Relaxed structures from a DFT study of Li on Mg's site in MgO (Fm-3m)

They can include metastable forms and reference structures, such as a clean host or a free molecule. Learned potentials proposed many of the starting structures, and made any amorphous part.

A periodic cell (LiMg79O80, charge -1), relaxed in r2SCAN:
160
Lattice="4.2038 8.4076 -8.4076 8.4076 8.4076 4.2038 8.4076 -8.4076 4.2038" pbc="T T T"
O 8.407 4.205 -6.305
Mg 4.17 6.306 -6.337
O 6.311 6.306 -6.298
Mg 8.405 6.306 -6.305
Mg 6.299 8.404 -6.309
O 8.407 8.407 -6.305
Mg 8.41 10.515 -6.301
O 8.401 2.109 -4.203
Mg 10.508 2.099 -4.203
O 2.1 4.198 -4.196
Mg 4.198 4.208 -4.208
O 6.304 4.204 -4.203
Mg 8.404 4.202 -4.204
O 10.508 4.207 -4.203
Mg 12.612 4.202 -4.202
O 4.208 6.306 -4.196
Mg 6.298 6.306 -4.208
O 8.407 6.306 -4.202
Mg 10.508 6.306 -4.203
O 6.304 8.408 -4.202
Mg 8.404 8.409 -4.203
O 10.508 8.405 -4.203
Mg 12.612 8.409 -4.202
O 8.401 10.503 -4.203
Mg 10.508 10.513 -4.203
O 10.508 12.555 -4.203
Mg 12.578 12.644 -4.203
O 8.404 0.002 -2.099
Mg 10.508 -0.032 -2.133
O 12.612 0.002 -2.099
O 2.101 2.101 -2.101
Mg 4.203 2.102 -2.101
O 6.304 2.101 -2.101
Mg 8.41 2.097 -2.105
O 10.508 2.109 -2.095
Mg 12.606 2.097 -2.105
O 14.712 2.102 -2.101
O 4.202 4.203 -2.101
Mg 6.304 4.202 -2.101
O 8.406 4.205 -2.102
Mg 10.507 4.202 -2.099
O 12.609 4.205 -2.101
Mg 14.717 4.207 -2.096
O 6.306 6.306 -2.103
Mg 8.406 6.306 -2.099
O 10.509 6.306 -2.102
Mg 12.612 6.306 -2.1
O 14.706 6.306 -2.107
Mg 16.847 6.306 -2.068
O 8.406 8.407 -2.102
Mg 10.507 8.409 -2.099
O 12.609 8.407 -2.101
Mg 14.717 8.404 -2.096
Mg 8.41 10.515 -2.104
O 10.508 10.503 -2.095
Mg 12.606 10.515 -2.105
O 14.712 10.51 -2.101
Mg 16.817 10.504 -2.097
Mg 10.508 12.644 -2.133
O 12.612 12.609 -2.099
Mg 14.707 12.615 -2.105
Mg 6.31 -2.102 -0.006
O 8.4 -2.102 0.007
Mg 10.508 -2.102 -0.002
O 2.107 0.006 0.001
Mg 4.202 0.002 0.001
O 6.304 0 0
Mg 8.411 -0.003 -0.004
O 10.508 0.006 0.008
Mg 12.606 -0.004 -0.004
Mg 2.097 2.097 0.002
O 4.202 2.103 0.001
Mg 6.306 2.106 0.005
O 8.406 2.102 0.001
Mg 10.507 2.097 -0.003
O 12.61 2.101 0.001
Mg 14.716 2.106 0
Mg 4.207 4.208 0.006
O 6.305 4.198 -0.006
Mg 8.402 4.207 0.006
O 10.508 4.204 0.002
Mg 12.61 4.202 0.001
O 14.705 4.198 0.001
Mg 16.846 4.236 0.001
Mg 6.305 6.306 0.004
O 8.413 6.306 -0.005
Mg 10.503 6.306 0.007
O 12.608 6.306 0
Mg 14.715 6.306 0.001
O 16.758 6.306 0.001
Li 18.916 6.305 0.001
Mg 8.402 8.404 0.006
O 10.508 8.408 0.002
Mg 12.61 8.409 0.001
O 14.706 8.413 0.001
Mg 16.846 8.375 0.001
Mg 20.985 8.375 0.001
O 18.916 8.464 0.001
Mg 10.507 10.514 -0.003
O 12.61 10.51 0.001
Mg 14.716 10.505 0
O 6.305 6.306 2.047
Mg 6.305 -4.206 2.101
O 8.406 -4.203 2.104
Mg 10.509 -4.205 2.103
O 6.303 -2.102 2.104
Mg 8.407 -2.102 2.101
O 10.507 -2.102 2.105
Mg 12.61 -2.102 2.103
Mg 6.305 0.002 2.101
O 8.406 -0.001 2.104
Mg 10.509 0.002 2.103
O 12.61 0.001 2.103
Mg 14.712 0.002 2.103
O 6.304 2.095 2.097
Mg 8.402 2.107 2.106
O 10.508 2.103 2.103
Mg 12.61 2.102 2.103
O 14.712 2.103 2.103
O 4.201 4.202 2.101
Mg 6.304 4.236 2.135
O 8.408 4.202 2.101
Mg 10.503 4.208 2.107
O 12.61 4.203 2.103
Mg 14.717 4.208 2.098
O 16.812 4.202 2.105
Mg 8.374 6.306 2.136
O 10.515 6.306 2.098
Mg 12.61 6.306 2.103
O 14.705 6.306 2.108
Mg 16.846 6.306 2.07
O 8.408 8.41 2.101
Mg 10.503 8.404 2.107
O 12.61 8.409 2.103
Mg 14.717 8.404 2.098
O 18.916 6.306 2.159
O 8.412 -6.299 4.205
O 10.509 -4.204 4.205
O 8.405 -2.102 4.204
Mg 10.515 -2.102 4.21
O 12.605 -2.102 4.198
O 10.509 0 4.205
Mg 12.615 -0.004 4.21
O 14.712 0.006 4.198
O 8.412 2.095 4.205
Mg 10.504 2.106 4.206
O 12.61 2.101 4.205
Mg 14.713 2.097 4.209
O 16.814 2.102 4.205
O 10.515 4.198 4.205
Mg 12.61 4.202 4.204
O 14.712 4.204 4.204
Mg 16.818 4.207 4.2
O 8.463 6.306 4.205
Mg 10.505 6.306 4.205
O 12.612 6.306 4.206
O 12.608 0.002 6.305
Mg 14.712 -0.032 6.339
O 14.712 2.109 6.301
Mg 16.81 2.097 6.31

A periodic cell (LiMg79O80, charge +1, net moment 2 μB), relaxed in HSEsol:
160
Lattice="4.1752 8.3503 -8.3503 8.3503 8.3503 4.1752 8.3503 -8.3503 4.1752" pbc="T T T"
Mg 4.169 6.273 -6.269
O 6.271 6.265 -6.259
Mg 6.263 8.351 -6.264
Mg 12.52 -0.002 -4.165
O 8.348 2.096 -4.175
Mg 10.446 2.103 -4.166
O 2.088 4.173 -4.167
Mg 4.177 4.18 -4.175
O 6.26 4.174 -4.179
Mg 8.35 4.178 -4.177
O 10.438 4.18 -4.17
Mg 12.526 4.175 -4.173
O 4.179 6.265 -4.171
Mg 6.26 6.263 -4.183
O 8.35 6.262 -4.174
Mg 10.435 6.255 -4.176
O 12.526 6.263 -4.168
Mg 8.341 8.335 -4.177
O 10.436 8.332 -4.171
O 6.266 8.355 -4.174
Mg 10.43 10.346 -4.18
O 8.363 10.441 -4.175
O 12.495 10.463 -4.175
O 10.416 12.553 -4.196
Mg 6.275 -0.001 -2.092
O 8.356 -0.006 -2.095
Mg 10.446 -0.002 -2.092
O 12.53 0.007 -2.082
O 2.09 2.086 -2.087
Mg 4.176 2.086 -2.089
O 6.266 2.085 -2.092
Mg 8.355 2.092 -2.086
O 10.437 2.097 -2.077
Mg 12.524 2.088 -2.086
O 14.618 2.092 -2.082
O 4.178 4.176 -2.087
Mg 6.262 4.168 -2.102
O 8.345 4.18 -2.082
Mg 10.434 4.175 -2.083
O 12.525 4.18 -2.081
Mg 14.605 4.169 -2.093
O 16.706 4.181 -2.081
O 6.262 6.264 -2.101
Mg 8.35 6.26 -2.097
O 10.427 6.263 -2.077
Mg 12.51 6.261 -2.092
O 14.614 6.263 -2.076
O 8.348 8.35 -2.082
Mg 10.432 8.339 -2.079
O 16.706 8.342 -2.08
O 12.521 8.354 -2.086
Mg 14.614 8.357 -2.087
Mg 8.35 10.44 -2.08
Mg 12.524 10.449 -2.089
O 14.611 10.438 -2.089
O 10.434 10.461 -2.114
O 12.517 12.531 -2.096
Mg 14.617 12.532 -2.087
Mg 10.44 12.568 -2.058
Mg 6.254 6.257 -0.081
Mg 6.271 -2.088 0.002
O 8.352 -2.085 0.008
Mg 10.445 -2.078 0.013
O 2.097 0.007 0.001
Mg 4.179 0.001 -0.002
O 6.269 -0.001 -0.003
Mg 8.357 0.003 0.004
O 10.438 0.009 0.01
Mg 12.524 0.002 0
Mg 2.087 2.086 0.001
O 4.182 2.09 0.001
Mg 6.264 2.08 -0.008
O 8.343 2.091 0.005
Mg 10.436 2.088 0.003
O 12.528 2.093 0.006
Mg 14.606 2.082 0
Mg 16.673 4.149 0
Mg 4.169 4.169 -0.008
O 6.258 4.186 0.003
Mg 8.351 4.175 0.004
O 10.43 4.18 0.008
Mg 12.511 4.168 0.002
O 14.617 4.187 -0.001
O 16.731 6.241 -0.023
O 8.319 6.262 0.028
Mg 10.43 6.262 0.009
O 12.508 6.265 -0.001
Mg 14.527 6.258 -0.008
O 14.636 8.325 -0.005
Mg 8.345 8.351 0.013
O 10.43 8.355 -0.001
Mg 12.514 8.357 0
Mg 16.742 8.38 0.001
O 18.793 8.396 0.007
Mg 10.435 10.444 0.006
O 12.527 10.434 -0.005
Mg 14.618 10.442 -0.003
Li 18.95 6.434 0.156
O 4.178 -4.172 2.086
Mg 6.265 -4.172 2.09
O 8.353 -4.173 2.091
Mg 10.438 -4.176 2.09
Mg 4.179 -2.088 2.088
O 6.266 -2.088 2.088
Mg 8.351 -2.088 2.091
O 10.44 -2.084 2.095
Mg 12.52 -2.085 2.076
O 4.181 0.001 2.089
Mg 6.264 -0.015 2.08
O 8.348 0.005 2.097
Mg 10.439 0.006 2.091
O 12.53 0.002 2.095
Mg 14.612 0.005 2.079
Mg 4.169 2.08 2.081
O 6.259 2.091 2.101
Mg 8.353 2.091 2.09
O 10.435 2.093 2.096
Mg 12.526 2.09 2.091
O 14.619 2.087 2.091
Mg 6.261 4.151 2.06
O 8.336 4.183 2.098
Mg 10.442 4.177 2.091
O 12.532 4.18 2.086
Mg 14.617 4.176 2.092
O 16.709 4.182 2.077
O 6.237 6.241 2.122
Mg 8.373 6.266 2.134
O 10.442 6.266 2.088
Mg 12.518 6.265 2.092
O 14.642 6.262 2.056
Mg 16.744 6.266 2.114
O 18.793 6.269 2.128
O 8.341 8.344 2.095
O 12.534 8.348 2.081
Mg 10.438 8.354 2.095
O 8.358 -6.255 4.179
O 10.442 -4.171 4.179
Mg 10.432 -2.088 4.17
O 12.534 -2.088 4.179
Mg 8.354 -0.01 4.178
O 10.435 0.005 4.182
Mg 12.526 0.007 4.179
O 14.611 -0.026 4.201
Mg 10.443 2.096 4.178
O 12.531 2.087 4.178
Mg 14.615 2.093 4.183
O 16.7 2.087 4.176
Mg 8.379 4.218 4.179
O 10.447 4.175 4.176
Mg 12.531 4.178 4.176
O 14.619 4.18 4.17
Mg 16.702 4.177 4.184
O 8.392 6.269 4.183
Mg 10.451 6.273 4.184
O 12.539 6.266 4.168
Mg 12.498 -2.086 6.236
Mg 14.613 0.028 6.306
Mg 12.528 2.097 6.263
O 14.614 2.097 6.262
Mg 16.702 2.092 6.271

A periodic cell (LiMg79O80, net moment 1 μB), relaxed in HSEsol:
160
Lattice="4.1752 8.3503 -8.3503 8.3503 8.3503 4.1752 8.3503 -8.3503 4.1752" pbc="T T T"
Mg 4.159 6.263 -6.286
O 6.271 6.263 -6.259
Mg 8.351 6.263 -6.261
Mg 6.261 8.346 -6.266
O 8.345 2.097 -4.174
Mg 10.442 2.095 -4.174
O 2.087 4.172 -4.172
Mg 4.172 4.178 -4.18
O 6.262 4.175 -4.176
Mg 8.349 4.179 -4.175
O 10.44 4.179 -4.173
O 4.176 6.263 -4.175
Mg 6.259 6.263 -4.18
O 8.351 6.263 -4.174
Mg 10.435 6.263 -4.175
O 12.531 6.263 -4.168
Mg 8.349 8.347 -4.175
O 10.44 8.347 -4.173
O 6.262 8.35 -4.176
O 8.345 10.428 -4.174
Mg 10.442 10.431 -4.174
O 10.428 12.49 -4.174
Mg 12.508 12.55 -4.173
Mg 12.509 16.677 -4.173
Mg 6.27 0.002 -2.086
O 8.35 -0.005 -2.093
Mg 10.441 -0.025 -2.112
O 12.527 0.001 -2.087
O 2.089 2.086 -2.087
Mg 4.176 2.087 -2.087
O 6.264 2.084 -2.091
Mg 8.354 2.091 -2.084
O 10.438 2.092 -2.084
Mg 12.523 2.083 -2.09
O 14.615 2.091 -2.084
O 4.175 4.173 -2.089
Mg 6.262 4.175 -2.089
O 8.349 4.176 -2.086
Mg 10.433 4.174 -2.085
O 12.529 4.18 -2.082
Mg 14.619 4.172 -2.088
O 16.699 4.18 -2.081
O 6.262 6.263 -2.09
Mg 8.347 6.263 -2.088
O 10.435 6.263 -2.086
Mg 12.509 6.263 -2.094
O 14.627 6.263 -2.065
O 8.349 8.349 -2.086
O 12.529 8.346 -2.082
O 16.699 8.345 -2.081
Mg 6.262 8.351 -2.089
Mg 10.433 8.351 -2.085
Mg 14.619 8.353 -2.089
Mg 8.354 10.435 -2.084
O 10.438 10.434 -2.084
Mg 12.523 10.443 -2.09
O 14.615 10.435 -2.084
O 12.527 12.525 -2.087
Mg 14.612 12.53 -2.091
Mg 10.441 12.551 -2.113
Mg 6.267 -2.088 0.006
O 8.346 -2.088 0.009
Mg 10.443 -2.088 0.006
O 2.096 0.005 0
Mg 4.177 0.001 0
O 6.266 -0.004 -0.003
Mg 8.356 0.004 0.003
O 10.438 0.004 0.003
Mg 12.523 -0.003 -0.005
Mg 2.086 2.083 0.001
O 4.177 2.088 0
Mg 6.264 2.092 0.005
O 8.349 2.087 0.001
Mg 10.435 2.083 -0.002
O 12.531 2.093 0
Mg 14.615 2.081 -0.001
Mg 16.734 4.14 0.001
Mg 4.18 4.172 -0.002
O 6.26 4.173 -0.002
Mg 8.344 4.177 0.006
O 10.434 4.174 0.002
Mg 12.508 4.166 0.001
O 14.629 4.199 0
Mg 6.265 6.263 -0.006
O 8.348 6.263 0.001
Mg 10.422 6.263 0.006
O 12.503 6.263 -0.001
Mg 14.506 6.263 -0.002
O 16.69 6.263 0.001
Li 18.963 6.263 0.006
Mg 8.344 8.348 0.006
O 14.629 8.327 0
O 10.434 8.352 0.002
Mg 12.508 8.36 0.001
Mg 16.733 8.386 0.001
O 18.778 8.386 0.001
Mg 10.435 10.442 -0.002
O 12.531 10.433 0
Mg 14.615 10.445 -0.001
O 4.178 -4.174 2.087
Mg 6.265 -4.175 2.088
O 8.351 -4.175 2.091
Mg 10.439 -4.178 2.088
O 6.265 -2.088 2.091
Mg 8.352 -2.088 2.09
O 10.438 -2.088 2.09
Mg 12.526 -2.088 2.084
O 4.178 -0.001 2.087
Mg 6.265 0 2.088
O 8.352 0 2.091
Mg 10.439 0.003 2.088
O 12.526 0.002 2.086
Mg 4.18 2.084 2.085
O 6.262 2.084 2.086
Mg 8.347 2.092 2.092
O 10.439 2.089 2.088
Mg 12.526 2.088 2.088
O 14.615 2.092 2.084
Mg 6.264 4.2 2.115
O 8.349 4.175 2.09
Mg 10.431 4.177 2.093
O 12.531 4.179 2.083
Mg 14.621 4.173 2.089
O 16.701 4.18 2.083
O 6.25 6.263 2.055
Mg 8.331 6.263 2.115
O 10.441 6.263 2.085
Mg 12.509 6.263 2.095
O 14.631 6.263 2.062
Mg 16.736 6.263 2.122
O 18.78 6.263 2.124
Mg 10.431 8.349 2.093
O 12.531 8.346 2.083
O 8.349 8.35 2.09
O 8.353 -6.261 4.178
Mg 8.353 -4.177 4.177
O 10.44 -4.173 4.179
Mg 10.442 -2.087 4.171
O 12.52 -2.088 4.167
Mg 8.353 0.002 4.177
O 10.44 -0.002 4.179
Mg 12.53 0.004 4.173
O 14.611 0.003 4.173
O 8.354 2.086 4.177
Mg 10.436 2.092 4.176
O 12.527 2.088 4.175
Mg 14.615 2.084 4.18
O 16.699 2.088 4.176
O 10.446 4.17 4.175
Mg 12.527 4.174 4.175
O 14.616 4.179 4.172
Mg 16.706 4.172 4.179
O 8.403 6.263 4.177
Mg 10.438 6.263 4.178
O 12.535 6.263 4.17
Mg 12.556 -2.088 6.229
Mg 14.614 -0.025 6.29
Mg 12.53 2.091 6.261
O 14.612 2.091 6.261
Mg 16.698 2.083 6.267

A periodic cell (LiMg79O80, charge -1), relaxed in HSEsol:
160
Lattice="4.1752 8.3503 -8.3503 8.3503 8.3503 4.1752 8.3503 -8.3503 4.1752" pbc="T T T"
O 8.35 4.176 -6.262
Mg 4.142 6.263 -6.294
O 6.268 6.263 -6.255
Mg 8.348 6.263 -6.262
Mg 6.256 8.347 -6.266
O 8.35 8.35 -6.262
Mg 8.353 10.443 -6.258
O 8.343 2.094 -4.174
Mg 10.437 2.085 -4.174
O 2.086 4.17 -4.168
Mg 4.169 4.179 -4.18
O 6.261 4.175 -4.174
Mg 8.347 4.173 -4.175
O 10.437 4.178 -4.174
Mg 12.526 4.173 -4.174
O 4.179 6.263 -4.168
Mg 6.255 6.263 -4.179
O 8.35 6.263 -4.173
Mg 10.437 6.263 -4.174
O 10.437 8.348 -4.174
O 6.261 8.351 -4.174
Mg 8.347 8.352 -4.175
Mg 12.526 8.352 -4.174
O 8.343 10.432 -4.174
Mg 10.437 10.441 -4.174
O 10.437 12.471 -4.174
Mg 12.492 12.558 -4.174
O 8.347 0.002 -2.084
Mg 10.437 -0.032 -2.119
O 12.526 0.002 -2.084
O 2.087 2.087 -2.087
Mg 4.174 2.088 -2.087
O 6.261 2.087 -2.086
Mg 8.353 2.082 -2.09
O 10.437 2.094 -2.081
Mg 12.521 2.082 -2.091
O 14.612 2.088 -2.087
O 4.174 4.174 -2.087
Mg 6.261 4.174 -2.086
O 8.349 4.176 -2.087
Mg 10.436 4.173 -2.085
O 12.523 4.176 -2.087
Mg 14.617 4.178 -2.082
O 6.263 6.263 -2.088
Mg 8.348 6.263 -2.085
O 10.438 6.263 -2.087
Mg 12.526 6.263 -2.086
O 14.606 6.263 -2.093
Mg 16.732 6.263 -2.054
O 8.349 8.35 -2.087
O 12.523 8.35 -2.087
Mg 14.617 8.347 -2.082
Mg 10.436 8.352 -2.085
Mg 8.353 10.443 -2.09
O 10.437 10.432 -2.081
Mg 12.521 10.443 -2.091
O 14.612 10.438 -2.087
Mg 16.703 10.433 -2.083
O 12.526 12.523 -2.084
Mg 14.607 12.529 -2.091
Mg 10.437 12.558 -2.119
Mg 6.267 -2.088 -0.005
O 8.343 -2.088 0.007
Mg 10.436 -2.088 -0.002
O 2.092 0.006 0.001
Mg 4.174 0.002 0.001
O 6.261 0 0
Mg 8.353 -0.003 -0.004
O 10.436 0.006 0.007
Mg 12.52 -0.004 -0.004
Mg 2.082 2.083 0.002
O 4.174 2.088 0.001
Mg 6.263 2.092 0.005
O 8.349 2.088 0.001
Mg 10.435 2.083 -0.003
O 12.524 2.087 0.001
Mg 14.616 2.092 0
Mg 4.178 4.179 0.006
O 6.262 4.17 -0.005
Mg 8.345 4.178 0.006
O 10.437 4.175 0.002
Mg 12.524 4.174 0.001
O 14.606 4.17 0.001
Mg 16.731 4.207 0.001
Mg 6.262 6.263 0.004
O 8.355 6.263 -0.005
Mg 10.432 6.263 0.007
O 12.523 6.263 0
Mg 14.615 6.263 0.001
O 16.645 6.263 0.001
Li 18.787 6.262 0.001
Mg 8.345 8.347 0.006
Mg 16.732 8.318 0.001
Mg 20.842 8.318 0.001
O 10.437 8.351 0.002
Mg 12.524 8.352 0.001
O 14.606 8.356 0.001
O 18.787 8.405 0.001
Mg 10.435 10.442 -0.003
O 12.524 10.439 0.001
Mg 14.616 10.434 0
O 6.262 6.263 2.034
Mg 6.262 -4.177 2.087
O 8.349 -4.174 2.089
Mg 10.437 -4.177 2.088
O 6.26 -2.088 2.089
Mg 8.35 -2.088 2.087
O 10.435 -2.088 2.09
Mg 12.524 -2.088 2.089
Mg 6.262 0.002 2.087
O 8.349 -0.001 2.089
Mg 10.437 0.002 2.088
O 12.524 0.001 2.089
Mg 14.611 0.002 2.089
O 6.261 2.081 2.083
Mg 8.345 2.093 2.092
O 10.437 2.088 2.088
Mg 12.524 2.088 2.089
O 14.611 2.088 2.089
O 4.172 4.173 2.086
Mg 6.261 4.207 2.121
O 8.351 4.173 2.086
Mg 10.431 4.179 2.093
O 12.524 4.174 2.089
Mg 14.617 4.179 2.084
O 16.697 4.173 2.091
Mg 8.317 6.263 2.121
O 10.443 6.263 2.084
Mg 12.524 6.263 2.089
O 14.605 6.263 2.094
Mg 16.732 6.263 2.056
O 18.787 6.263 2.143
Mg 10.431 8.347 2.093
Mg 14.617 8.347 2.084
O 8.351 8.353 2.086
O 12.524 8.352 2.089
O 8.355 -6.256 4.176
O 10.437 -4.175 4.176
O 8.348 -2.088 4.175
Mg 10.443 -2.088 4.181
O 12.519 -2.088 4.17
O 10.437 0 4.176
Mg 12.529 -0.004 4.182
O 14.612 0.006 4.17
O 8.355 2.081 4.176
Mg 10.433 2.092 4.177
O 12.524 2.087 4.176
Mg 14.613 2.083 4.18
O 16.699 2.088 4.176
O 10.443 4.17 4.176
Mg 12.524 4.174 4.176
O 14.611 4.175 4.175
Mg 16.704 4.178 4.171
O 8.404 6.263 4.176
Mg 10.434 6.263 4.176
O 12.526 6.263 4.177
O 12.522 0.002 6.262
Mg 14.612 -0.032 6.296
O 14.612 2.094 6.258
Mg 16.695 2.082 6.267
